Relaxed structures: amorphous SiO2/HfO2 with an oxide layer of 75% Mo and 25% Ga

Each slab has the added oxide between SiO2 below and HfO2 above. Learned potentials melted, quenched and relaxed it. DFT then relaxed only its middle, for up to 12 steps.

A slab (Ga2Hf24Mo6O117Si24), relaxed in r2SCAN:
173
Lattice="10.5 0 0 0 10.5 0 0 0 31" pbc="T T F"
O 3.967 4.629 5.496
O 3.258 1.998 5.731
O 1.226 3.705 5.787
O 4.621 7.228 5.829
Si 2.859 3.557 6.09
O 6.643 5.344 6.159
Si 5.016 5.669 6.242
O 9.304 4.615 6.539
O 6.356 9.007 6.493
O 3.869 9.921 6.547
O 9.648 1.973 6.559
O 8.404 7.239 6.596
O 8.76 9.915 6.72
Si 10.417 3.417 6.769
Si 4.815 8.59 6.763
Si 8.084 5.656 6.923
Si 3.644 0.997 6.978
Si 7.81 8.662 7.125
Si 8.967 0.831 7.508
O 5.014 1.647 7.566
O 2.965 3.715 7.702
O 4.716 5.544 7.82
O 2.458 1.23 8.12
O 7.546 1.38 8.066
O 0.539 3.223 8.288
O 4.599 8.04 8.292
O 2.336 6.853 8.476
O 8.011 5.58 8.552
Si 6.07 1.26 8.713
Si 2.073 2.758 8.654
Si 3.93 6.607 8.718
O 9.85 0.458 8.802
O 7.625 8.585 8.758
O 5.637 10.237 9.082
O 10.43 6.488 9.276
O 0.984 8.976 9.367
Si 1.245 7.385 9.557
Si 9.049 5.809 9.777
Si 6.555 9.137 9.847
O 5.984 2.185 10.031
Si 0.104 10.193 9.985
O 2.485 3.07 10.171
O 4.066 6.017 10.21
O 9.303 4.367 10.481
O 5.81 7.977 10.696
O 0.856 0.905 10.773
O 8.467 6.797 10.916
O 7.218 10.066 10.994
O 1.877 7.16 11.06
O 9.687 9.492 11.118
Si 3.167 6.278 11.535
Si 5.964 2.55 11.611
Si 2.894 3.323 11.719
O 4.491 3.144 11.933
O 7.256 3.484 11.932
Si 8.842 3.873 11.962
O 2.617 4.876 12.128
Si 0.557 1.525 12.258
O 9.804 2.599 12.338
Si 5.633 7.742 12.308
Si 8.468 6.725 12.541
Si 6.767 10.338 12.528
O 6.09 1.281 12.608
O 1.935 2.337 12.615
O 4.184 7.041 12.562
Si 9.529 9.564 12.732
O 8.972 5.21 12.929
O 6.887 6.904 12.917
O 5.685 9.218 12.996
O 9.4 7.957 13.136
O 0.18 0.186 13.167
O 8.165 10.229 13.328
O 5.02 3.155 15.475
O 2.2 2.645 15.796
O 6.704 7.801 15.801
O 1.568 10.176 15.921
O 10.205 4.018 15.964
O 4.074 9.027 16.131
Mo 3.924 3.142 16.729
Mo 0.694 2.917 16.764
O 3.279 4.837 16.858
Mo 5.513 8.222 16.91
O 6.598 1.227 17.031
O 10.255 1.429 17.122
Mo 2.691 10.028 17.14
O 3.631 1.052 17.206
O 0.922 6.12 17.564
O 4.875 6.763 17.796
O 6.112 9.434 18.037
O 2.486 8.28 18.096
O 4.875 3.262 18.245
Hf 2.987 6.275 18.323
O 1.333 3.414 18.372
O 8.886 4.821 18.429
Mo 7.07 0.827 18.584
O 8.647 10.23 18.647
Mo 10.055 6.112 18.683
O 9.003 7.532 18.687
O 1.625 10.463 18.695
Ga 10.337 0.546 18.775
O 8.159 2.217 18.95
O 3.211 4.757 19.876
O 5.975 1.626 19.97
O 10.485 1.929 20.148
O 0.577 7.054 20.058
O 10.455 4.737 20.214
O 3.301 7.232 20.154
Hf 1.919 8.843 20.245
Hf 4.951 3.455 20.332
O 6.82 4.348 20.314
O 10.432 9.651 20.322
O 6.799 9.935 20.327
O 3.273 2.193 20.384
Hf 8.686 3.621 20.373
O 6.783 7.467 20.45
Hf 8.496 8.811 20.429
O 3.796 9.726 20.368
Hf 1.641 3.409 20.516
Ga 5.334 8.807 20.946
Hf 6.766 5.973 21.748
Hf 10.483 0.729 21.834
Hf 3.564 0.773 21.805
Hf 6.848 0.933 21.827
O 4.975 4.967 21.823
Hf 3.318 6.132 21.803
Hf 10.496 6.187 21.846
O 1.788 10.274 21.831
O 8.654 5.147 21.851
O 8.622 10.343 21.926
O 8.5 2.402 22.044
O 1.679 4.926 21.999
O 8.94 7.665 22.085
O 1.46 2.301 22.245
O 5.173 2.338 22.206
O 1.674 7.588 22.224
O 5.034 7.495 22.264
O 5.272 10.243 22.316
O 3.395 1.193 23.886
O 6.891 1.195 23.884
O 10.39 1.193 23.881
O 3.394 6.443 23.884
O 6.888 6.444 23.886
O 10.393 6.442 23.881
O 3.395 3.72 24.077
O 6.889 3.721 24.078
O 10.394 3.718 24.076
O 3.395 8.97 24.077
O 6.89 8.972 24.076
O 10.392 8.97 24.076
Hf 1.645 2.604 24.364
Hf 5.142 2.603 24.368
Hf 8.641 2.605 24.366
Hf 1.643 7.856 24.363
Hf 5.143 7.853 24.366
Hf 8.642 7.856 24.365
Hf 3.394 5.19 25.468
Hf 6.891 5.189 25.47
Hf 10.394 5.19 25.465
Hf 3.395 10.439 25.468
Hf 6.893 10.441 25.468
Hf 10.393 10.443 25.465
O 1.639 1.236 25.838
O 5.146 1.234 25.844
O 8.645 1.234 25.84
O 1.64 6.484 25.834
O 5.142 6.483 25.842
O 8.644 6.481 25.835
O 1.646 4.042 25.891
O 5.141 4.04 25.899
O 8.642 4.04 25.892
O 1.645 9.294 25.889
O 5.143 9.291 25.895
O 8.642 9.292 25.891

A slab (Ga2Hf24Mo6O117Si24), relaxed in r2SCAN:
173
Lattice="10.5 0 0 0 10.5 0 0 0 31" pbc="T T F"
O 2.502 4.258 5.437
O 5.231 5.897 5.659
O 10.445 3.09 5.855
Si 3.899 4.96 6.087
O 7.493 2.953 6.281
O 7.966 6.501 6.316
O 4.702 3.563 6.414
Si 1.437 3.488 6.45
Si 9.06 3.06 6.796
Si 6.396 6.218 6.803
O 0.376 6.528 6.829
O 2.119 2.193 7.114
O 3.147 6.063 7.059
Si 6.14 3.351 7.163
Si 9.309 6.097 7.199
O 9.16 4.525 7.44
O 6.425 4.864 7.74
Si 1.668 5.991 7.749
O 5.918 7.503 7.659
O 9.197 1.808 7.829
O 1.319 4.409 7.81
O 5.834 2.175 8.233
O 5.696 10.062 8.397
O 3.481 0.656 8.479
O 9.209 6.753 8.647
Si 2.323 1.757 8.667
Si 6.169 8.598 8.818
Si 5.029 0.92 8.897
O 7.749 8.847 9.01
O 0.892 1.212 9.188
O 1.892 6.64 9.229
Si 9.854 1.72 9.312
Si 8.918 7.933 9.739
O 9.988 3.302 9.791
O 2.681 2.499 10.094
O 10.254 8.838 10.13
O 5.495 8.481 10.306
O 8.949 0.937 10.393
O 5.132 0.735 10.522
Si 2.163 6.418 10.779
O 3.666 5.931 11.123
O 8.403 7.165 11.096
Si 10.445 4.053 11.164
O 1.018 5.31 11.191
O 2.069 7.99 11.222
Si 0.95 9.178 11.235
Si 5.544 9.828 11.283
O 1.591 0.193 11.37
Si 1.984 1.829 11.476
O 9.043 4.683 11.746
O 7.102 10.043 11.73
Si 8.181 0.774 11.832
O 6.352 5.619 11.757
O 0.71 2.786 11.91
Si 7.959 5.884 12
Si 4.797 5.774 12.296
O 7.446 2.095 12.371
O 4.517 9.544 12.487
O 3.112 2.016 12.606
O 0.285 8.814 12.661
O 9.298 0.384 12.968
O 4.404 4.369 12.999
O 4.667 7.053 13.286
Si 3.934 2.967 13.63
O 8.056 6.121 13.641
Si 4.196 8.555 13.755
O 2.539 8.438 14.038
Ga 6.916 2.04 14.113
O 0.545 6.45 14.184
O 5.142 2.151 14.283
Mo 0.71 8.105 14.298
Si 9.056 10.354 14.488
O 9.384 8.767 14.627
O 7.495 0.321 14.766
O 2.872 3.281 14.871
O 7.787 3.471 14.97
O 4.928 9.156 15.026
Mo 7.487 5.23 15.187
O 5.827 5.403 15.243
O 10.056 0.533 15.592
O 2.102 0.546 15.688
Ga 6.251 9.939 15.991
O 0.838 8.473 16.214
Mo 2.465 2.149 16.28
O 8.11 5.897 16.721
O 7.194 8.596 16.723
O 3.229 7.544 16.836
O 6.098 0.993 16.913
Mo 0.519 10.066 16.976
O 1.066 2.633 17.094
O 3.804 1.994 17.467
Si 5.406 1.967 17.982
O 5.392 6.296 18.011
O 9.678 9.811 18.036
O 5.8 3.519 18.133
O 2.493 5.25 18.149
Hf 7.16 7.262 18.091
O 1.853 10.177 18.111
Mo 3.592 6.639 18.21
O 5.783 8.785 18.985
O 5.577 1.362 19.481
O 3.242 7.83 19.636
O 7.482 5.598 19.734
O 8.119 8.015 19.702
O 3.683 3.045 19.968
O 0.426 3.153 20.003
Hf 5.804 4.289 20.023
O 0.398 5.629 19.991
O 7.466 0.077 20.141
O 0.426 0.387 20.058
O 7.67 3.103 20.055
O 4.06 5.481 20.089
O 0.456 8.365 20.074
Hf 2.164 4.409 20.249
O 3.94 10.4 20.223
Hf 2.036 9.667 20.299
Hf 9.32 9.659 20.325
Mo 5.71 9.958 20.291
Hf 9.259 4.397 20.366
Hf 0.47 1.821 21.527
Hf 3.962 1.798 21.473
Hf 7.461 1.772 21.529
Hf 3.949 6.947 21.517
Hf 0.47 6.983 21.512
Hf 7.541 7.003 21.458
O 2.214 0.689 21.721
O 2.223 5.884 21.738
O 5.81 6.023 21.684
O 5.708 8.575 21.658
O 9.195 0.694 21.767
O 5.694 3.22 21.825
O 9.162 5.872 21.792
O 5.728 0.655 21.921
O 2.178 3.219 21.983
O 9.263 3.224 22.01
O 2.278 8.441 21.953
O 9.184 8.456 21.98
O 0.469 2.099 23.613
O 3.966 2.099 23.613
O 7.468 2.101 23.612
O 0.47 7.349 23.615
O 3.967 7.349 23.616
O 7.471 7.35 23.615
O 0.474 4.626 23.81
O 3.973 4.625 23.809
O 7.473 4.627 23.807
O 0.472 9.875 23.809
O 3.972 9.874 23.809
O 7.473 9.876 23.806
Hf 2.222 3.51 24.099
Hf 5.723 3.512 24.097
Hf 9.223 3.512 24.097
Hf 2.222 8.761 24.101
Hf 5.722 8.762 24.098
Hf 9.222 8.762 24.099
Hf 0.473 0.847 25.197
Hf 3.973 0.848 25.198
Hf 7.473 0.848 25.196
Hf 0.474 6.097 25.2
Hf 3.974 6.095 25.2
Hf 7.474 6.097 25.199
O 2.219 2.14 25.572
O 5.72 2.142 25.568
O 9.22 2.142 25.569
O 2.225 4.949 25.624
O 5.725 4.95 25.623
O 9.224 4.95 25.623
O 2.22 7.39 25.575
O 5.72 7.391 25.571
O 9.222 7.391 25.573
O 2.223 10.199 25.623
O 5.724 10.2 25.622
O 9.222 10.2 25.623

A slab (Ga2Hf24Mo6O117Si24), relaxed in r2SCAN:
173
Lattice="10.5 0 0 0 10.5 0 0 0 30" pbc="T T F"
O 4.016 4.548 5.162
O 9.2 5.596 5.234
O 5.059 8.904 5.243
O 1.372 5.433 5.282
O 3.246 7.139 5.342
O 6.581 5.103 5.368
O 7.426 7.683 5.408
O 5.934 2.507 5.526
O 7.062 10.428 5.48
O 8.515 2.015 5.629
O 2.529 9.743 5.62
Si 2.9 5.617 5.75
O 0.161 3.307 5.802
Si 5.436 4.038 5.834
Si 7.759 6.128 5.817
O 0.315 0.647 5.932
Si 3.629 8.592 5.914
Si 6.535 8.962 5.909
Si 0.003 4.905 5.955
Si 7.073 1.446 6.06
Si 9.963 1.967 6.332
Si 1.467 10.311 6.705
O 5.168 4.098 7.449
O 2.956 5.472 7.375
O 7.894 6.068 7.428
O 0.84 8.974 7.424
O 3.792 8.636 7.55
O 6.391 8.9 7.548
O 10.377 5.223 7.554
O 7.075 1.338 7.678
O 2.117 0.875 7.779
O 5.305 6.587 7.909
O 9.82 1.981 7.952
Si 4.356 5.309 8.173
O 4.625 1.343 8.258
Si 5.158 8.145 8.291
Si 9.157 5.873 8.407
Si 0.062 8.683 8.824
Si 6.098 1.592 8.928
O 9.661 7.345 8.883
Si 3.186 1.156 8.975
O 9.677 10.023 9.031
Si 9.811 1.109 9.296
O 6.505 3.04 9.571
O 8.644 4.863 9.575
O 4.045 5.265 9.744
O 5.076 8.285 9.878
O 3.181 2.47 9.96
O 1.113 8.568 10.041
O 3.036 10.4 9.986
O 6.107 0.498 10.125
O 0.609 1.523 10.19
O 8.571 1.449 10.251
Si 7.441 4.113 10.38
O 6.404 5.217 10.895
Si 2.097 9.474 10.932
Si 4.819 5.296 11.173
Si 4.661 8.232 11.448
Si 3.505 2.585 11.561
Si 5.843 0.459 11.726
O 8.056 3.432 11.726
O 3.103 8.528 11.724
Si 0.827 1.389 11.809
Si 8.435 1.864 11.815
O 4.579 1.449 12.032
O 4.147 4.032 11.953
O 4.754 6.701 11.979
O 1.267 10.344 12.022
O 5.54 9.414 12.152
O 2.049 2.353 12.283
O 7.218 0.994 12.448
O 9.891 1.671 12.529
O 1.046 6.508 14.711
O 5.243 0.733 14.836
O 5.101 6.708 15.682
Mo 0.917 6.853 16.34
Mo 5.053 1.345 16.382
O 3.311 1.844 16.434
O 6.321 2.729 16.412
O 10.144 8.213 16.384
O 2.627 7.235 16.848
O 3.252 4.785 17.102
O 0.299 5.353 17.064
Mo 4.379 6.327 17.138
O 5.402 10.453 17.479
O 5.741 5.002 17.77
O 8.122 9.663 17.753
O 0.231 0.029 17.903
Hf 2.921 3.133 17.987
O 8.401 4.381 17.965
Mo 6.848 3.544 18.079
Mo 9.842 9.124 18.058
O 4.876 7.482 18.383
O 7.68 1.958 18.498
O 4.806 2.455 18.468
O 0.984 2.873 18.486
Ga 10.282 4.365 18.606
O 0.655 7.944 18.701
Ga 6.7 10.177 18.738
O 8.522 7.064 18.878
O 0.666 5.38 19.866
O 9.243 9.16 20.02
O 3.028 3.493 20.101
O 6.503 3.583 20.066
O 3.135 6.18 20.13
O 6.503 8.843 20.094
O 6.364 0.873 20.208
O 2.84 1.041 20.184
O 9.905 1.087 20.337
O 9.633 3.571 20.307
O 3.033 8.707 20.309
O 6.495 6.386 20.4
Hf 1.427 7.305 20.446
Hf 4.606 2.085 20.523
Hf 1.098 2.171 20.534
Hf 4.697 7.415 20.536
Mo 8.178 7.371 20.528
Hf 8.169 2.114 20.626
O 9.923 7.072 21.117
Hf 2.994 4.817 21.713
Hf 10.158 5.049 21.734
Hf 6.438 4.798 21.783
O 8.211 5.807 21.845
Hf 6.395 10.015 21.848
Hf 2.845 10.079 21.752
Hf 9.891 10.062 21.764
O 4.628 0.639 21.989
O 1.141 0.707 22.023
O 4.698 5.91 22.034
O 8.127 0.639 22.061
O 1.191 3.44 22.12
O 4.708 3.359 22.131
O 1.133 8.719 22.078
O 7.926 3.294 22.248
O 1.434 6.021 22.173
O 4.792 8.611 22.213
O 8.051 8.599 22.203
O 2.917 4.511 23.867
O 6.419 4.513 23.867
O 9.917 4.511 23.866
O 2.916 9.764 23.879
O 6.419 9.763 23.877
O 9.915 9.763 23.882
O 2.917 1.983 24.066
O 6.415 1.984 24.067
O 9.915 1.984 24.068
O 2.917 7.237 24.071
O 6.416 7.236 24.07
O 9.917 7.237 24.072
Hf 1.167 3.098 24.348
Hf 8.165 3.098 24.349
Hf 4.666 3.097 24.351
Hf 4.667 8.349 24.361
Hf 1.167 8.351 24.364
Hf 8.166 8.35 24.362
Hf 2.916 0.514 25.461
Hf 6.416 0.512 25.46
Hf 9.915 0.516 25.462
Hf 2.916 5.759 25.453
Hf 6.416 5.759 25.453
Hf 9.916 5.758 25.453
O 1.166 4.463 25.823
O 4.668 4.463 25.824
O 8.169 4.464 25.823
O 1.167 9.718 25.838
O 4.67 9.715 25.835
O 8.164 9.717 25.838
O 1.167 1.659 25.878
O 4.665 1.657 25.881
O 8.164 1.659 25.879
O 1.167 6.904 25.882
O 4.665 6.903 25.883
O 8.164 6.904 25.882

A slab (Ga2Hf24Mo6O117Si24), relaxed in r2SCAN:
173
Lattice="10.5 0 0 0 10.5 0 0 0 30" pbc="T T F"
O 6.726 3.791 5.002
O 4.233 2.712 5.072
O 1.91 1.123 5.462
O 9.252 4.657 5.498
Si 5.255 3.833 5.687
O 4.84 5.424 5.666
O 0.233 6.815 5.815
O 0.331 9.541 5.837
Si 3.357 1.663 5.988
Si 7.985 3.82 6.03
O 4.16 0.255 6.216
O 8.288 2.269 6.349
O 8.543 8.26 6.291
Si 10.364 5.351 6.454
Si 10.164 8.204 6.45
Si 1.011 0.326 6.563
O 1.026 4.237 6.597
O 6.202 9.382 6.69
O 4.175 7.852 6.822
Si 4.406 6.244 7.032
Si 4.647 9.438 7.069
O 10.489 1.35 7.269
O 2.946 2.609 7.269
O 5.408 3.419 7.284
Si 7.622 9.087 7.344
O 7.623 4.59 7.42
O 3.037 5.492 7.423
Si 8.918 1.454 7.587
Si 2.288 4.052 7.598
O 8.337 10.475 7.681
O 1.908 10.267 7.787
O 9.9 5.67 7.986
O 10.433 8.205 8.065
O 5.475 5.844 8.241
Si 6.268 4.406 8.273
O 4.267 9.809 8.61
O 7.386 8.302 8.729
O 8.599 2.178 8.984
Si 10.288 6.881 8.992
O 1.958 3.973 9.188
Si 2.804 10.21 9.155
O 6.46 3.652 9.664
O 1.07 6.363 9.827
O 3.112 1.031 10.09
Si 7.464 2.463 10.113
O 9.161 7.081 10.132
O 2.186 9.076 10.136
Si 7.862 8.021 10.231
Si 1.486 4.919 10.402
O 6.709 1.075 10.491
O 6.625 7.333 10.988
O 8.234 9.434 10.951
O 0.338 4.045 11.204
O 8.102 3.03 11.482
O 2.606 5.215 11.546
O 4.04 7.833 11.569
Si 7.154 10.453 11.603
Si 2.845 1.101 11.701
O 1.279 1.552 11.738
Si 2.677 8.714 11.663
Si 5.58 7.973 12.064
O 5.909 9.587 12.122
Si 0.594 2.88 12.296
O 3.065 10.152 12.336
O 1.551 8.085 12.585
O 3.684 2.084 12.748
O 7.826 0.778 12.834
Si 8.295 2.321 12.912
Si 2.429 5.048 13.144
O 9.865 2.45 13.221
O 1.749 3.503 13.304
O 5.834 7.228 13.441
O 3.843 4.904 13.916
O 1.29 5.821 13.945
O 7.433 3.058 14.08
Mo 3.145 2.538 14.562
Ga 4.648 6.517 14.583
Hf 1.367 7.75 14.552
O 10.2 8.853 14.775
O 2.403 1.093 14.902
O 3.282 7.612 14.907
O 9.743 4.451 15.06
O 4.775 2.454 15.424
Mo 6.663 2.535 15.691
O 2.144 3.611 15.745
O 5.867 6.299 16.019
O 7.283 1.032 16.136
Mo 0.526 4.671 16.118
Ga 9.593 9.337 16.327
O 0.733 6.405 16.393
O 5.744 9.058 16.424
O 1.732 8.994 16.453
O 8.348 7.989 16.747
O 7.043 3.613 16.925
Mo 6.579 7.69 16.927
O 9.917 -0.001 17.592
O 10.401 3.928 17.608
O 3.578 7.39 17.84
Mo 2.693 8.936 17.878
O 3.617 10.46 17.876
O 6.323 7.41 18.698
O 1.38 8.862 19.224
O 6.487 9.944 19.28
O 8.634 2.026 19.37
O 3.416 2.319 19.43
O 8.627 5.478 19.421
Hf 9.818 0.373 19.517
O 0.662 1.984 19.481
O 3.374 5.1 19.519
O 5.802 2.23 19.584
Hf 9.856 3.721 19.647
O 5.748 5.036 19.555
O 0.637 5.522 19.553
O 9.043 8.903 19.603
Hf 4.785 0.327 19.656
Hf 4.568 6.886 19.704
O 3.975 8.89 19.847
Hf 9.791 7.094 19.925
Mo 4.5 3.644 20.131
Hf 7.337 9.084 20.884
Hf 1.931 1.899 20.994
Hf 7.317 1.938 20.981
Hf 1.924 5.435 21.031
Hf 7.254 5.45 20.961
O 3.22 0.335 21.108
Hf 2.276 8.997 21.104
O 8.456 0.262 21.2
O 8.362 3.717 21.207
O 3.11 7.064 21.182
O 0.708 0.122 21.323
O 5.832 7.157 21.337
O 8.351 7.163 21.297
O 0.63 3.692 21.403
O 5.871 0.254 21.506
O 3.252 3.659 21.511
O 5.798 3.665 21.535
O 0.622 7.255 21.457
O 1.758 1.955 23.12
O 7.008 1.957 23.119
O 1.755 5.445 23.121
O 7.007 5.448 23.121
O 1.754 8.946 23.117
O 7.003 8.951 23.116
O 4.48 1.948 23.32
O 9.729 1.949 23.314
O 4.478 5.446 23.32
O 9.728 5.448 23.317
O 4.475 8.944 23.314
O 9.727 8.949 23.308
Hf 0.341 0.199 23.599
Hf 5.589 0.196 23.601
Hf 0.344 3.698 23.604
Hf 5.594 3.697 23.607
Hf 0.341 7.198 23.6
Hf 5.59 7.195 23.603
Hf 3.005 1.945 24.707
Hf 8.256 1.947 24.703
Hf 3.004 5.443 24.708
Hf 8.256 5.448 24.706
Hf 3.003 8.942 24.704
Hf 8.255 8.948 24.699
O 1.707 0.199 25.073
O 4.148 0.19 25.126
O 6.958 0.201 25.073
O 9.4 0.196 25.124
O 1.711 3.698 25.081
O 4.153 3.693 25.133
O 6.962 3.701 25.082
O 9.403 3.696 25.127
O 1.707 7.195 25.076
O 4.149 7.195 25.131
O 6.959 7.202 25.074
O 9.4 7.201 25.125

A slab (Ga2Hf24Mo6O117Si24), relaxed in r2SCAN:
173
Lattice="10.5 0 0 0 10.5 0 0 0 31" pbc="T T F"
O 2.177 1.953 5.203
O 4.917 3.121 5.465
O 10.025 1.533 5.621
O 7.594 2.522 5.717
O 1.139 9.95 5.723
O 7.888 10.375 5.85
Si 1.027 1.058 5.981
Si 3.613 2.255 5.976
O 4.228 0.771 6.149
O 7.317 7.693 6.247
Si 8.544 1.323 6.265
Si 6.32 3.353 6.302
O 6.665 4.953 6.309
O 0.892 7.412 6.461
O 9.104 5.886 6.582
O 3.289 8.769 6.601
O 0.946 4.78 6.803
Si 1.653 8.799 6.77
Si 7.343 9.203 6.85
Si 7.544 6.204 6.889
Si 0.102 6.146 7.111
Si 4.272 9.977 7.119
O 5.803 9.532 7.241
O 3.107 3.1 7.276
O 1.308 1.248 7.586
O 6.145 2.661 7.78
Si 2.081 4.221 7.811
O 8.712 1.345 7.91
O 8.376 9.32 8.13
O 3.034 5.487 8.166
O 1.35 9.315 8.311
O 3.615 0.023 8.504
O 7.179 6.339 8.468
Si 2.012 0.276 8.698
O 10.498 6.438 8.691
Si 8.544 0.18 9.034
O 5.213 4.614 9.021
Si 5.535 3.071 9.268
O 1.487 3.785 9.251
Si 4.061 5.673 9.352
O 4.785 7.11 9.358
Si 6.362 6.922 9.731
O 4.192 2.305 9.789
O 9.881 10.446 9.938
O 7.291 0.357 10.04
O 2.022 0.846 10.212
O 6.95 8.336 10.161
Si 10.249 6.379 10.298
O 6.496 3.033 10.57
Si 1.934 4.399 10.705
O 3.288 5.297 10.707
O 8.841 5.705 10.672
O 10.37 7.916 10.825
Si 3.151 1.789 10.93
O 0.788 5.442 11.127
O 6.373 5.991 11.057
Si 7.098 9.614 11.094
Si 9.959 9.421 11.193
O 2.317 3.063 11.552
Si 7.747 5.715 11.883
O 8.504 9.496 11.909
O 3.954 1.029 12.125
O 5.853 9.783 12.066
Si 6.357 3.213 12.193
O 0.532 9.983 12.305
O 7.542 4.256 12.591
O 6.493 1.709 12.806
O 4.939 3.727 12.835
O 8.078 6.921 12.841
Si 5.325 0.575 12.887
O 2.49 5.04 13.813
O 2.346 8.639 13.998
Mo 0.886 9.428 14.018
O 2.506 2.329 14.075
Mo 3.488 3.708 14.113
Ga 8.217 7.785 14.328
O 5.164 0.156 14.438
O 10.098 8.306 14.469
O 7.49 9.365 14.798
O 0.973 0.272 15.246
O 8.099 6.306 15.454
Si 6.281 10.141 15.527
O 3.947 3.728 15.891
O 9.65 4.119 16.005
O 6.881 3.679 16.339
O 6.687 0.857 16.512
Mo 8.232 4.855 16.531
O 5.58 8.97 16.482
O 2.667 8.603 16.774
O 3.146 5.837 17.032
Mo 0.835 0.839 17.114
O 2.347 1.812 17.119
O 9.964 1.872 17.068
O 6.158 6.306 17.176
O 0.283 9.614 17.436
Hf 3.047 3.758 17.681
Mo 6.159 7.854 17.834
O 7.866 8.58 17.816
Mo 2.779 7.337 17.876
O 8.75 6.012 17.997
O 0.877 6.848 17.986
Hf 6.575 1.994 18.1
Hf 9.758 8.171 18.357
O 8.153 3.678 18.494
O 1.048 3.857 18.511
O 4.777 3.216 18.607
O 4.468 7.88 18.665
O 5.463 0.566 19.086
O 0.819 1.099 19.063
O 8.17 1.277 19.245
Hf 9.857 2.68 19.193
O 3.033 4.968 19.535
O 6.783 7.167 19.66
Hf 8.115 5.375 19.842
Hf 1.019 5.566 19.782
O 2.267 7.474 19.793
O 9.802 6.924 20.029
O 9.956 9.431 20.032
O 9.859 4.382 20.382
Hf 4.537 4.119 20.498
O 6.458 4.519 20.465
O 2.72 10.084 20.651
Hf 4.516 0.61 20.782
Hf 0.853 0.182 20.895
O 3.387 2.352 20.948
Ga 7.928 0.653 20.997
O 9.884 1.752 21.113
O 6.33 1.679 21.274
Hf 6.222 7.683 21.499
O 4.768 9.04 21.526
O 7.796 9.219 21.516
Hf 2.794 8.072 21.585
O 1.367 6.129 21.732
O 4.6 6.279 21.673
Hf 9.555 8.086 21.656
O 8.09 6.426 21.794
O 0.929 8.873 22.015
O 4.678 3.714 22.601
O 1.158 3.602 22.676
O 8.165 3.657 22.677
O 1.232 1.066 22.818
O 4.511 1.111 22.907
O 8.194 1.127 22.893
Hf 2.891 2.641 23.076
Hf 6.457 2.651 23.095
Hf 9.902 2.673 23.074
O 2.882 7.108 23.487
O 6.384 7.107 23.481
O 9.896 7.104 23.485
Hf 1.154 5.57 23.685
Hf 4.654 5.574 23.683
Hf 8.159 5.571 23.683
O 2.903 4.585 24.182
O 6.404 4.587 24.18
O 9.902 4.581 24.191
O 2.887 9.678 24.163
O 6.392 9.68 24.151
O 9.887 9.674 24.166
Hf 1.133 0.277 24.71
Hf 4.634 0.279 24.7
Hf 8.135 0.279 24.712
O 2.893 1.615 24.865
O 6.391 1.615 24.868
O 9.894 1.611 24.884
Hf 2.89 8.01 25.292
Hf 6.391 8.015 25.287
Hf 9.893 8.007 25.293
O 1.144 6.756 25.43
O 4.643 6.76 25.424
O 8.144 6.762 25.421
O 1.139 9.197 26.012
O 4.646 9.201 26.003
O 8.133 9.2 26.012
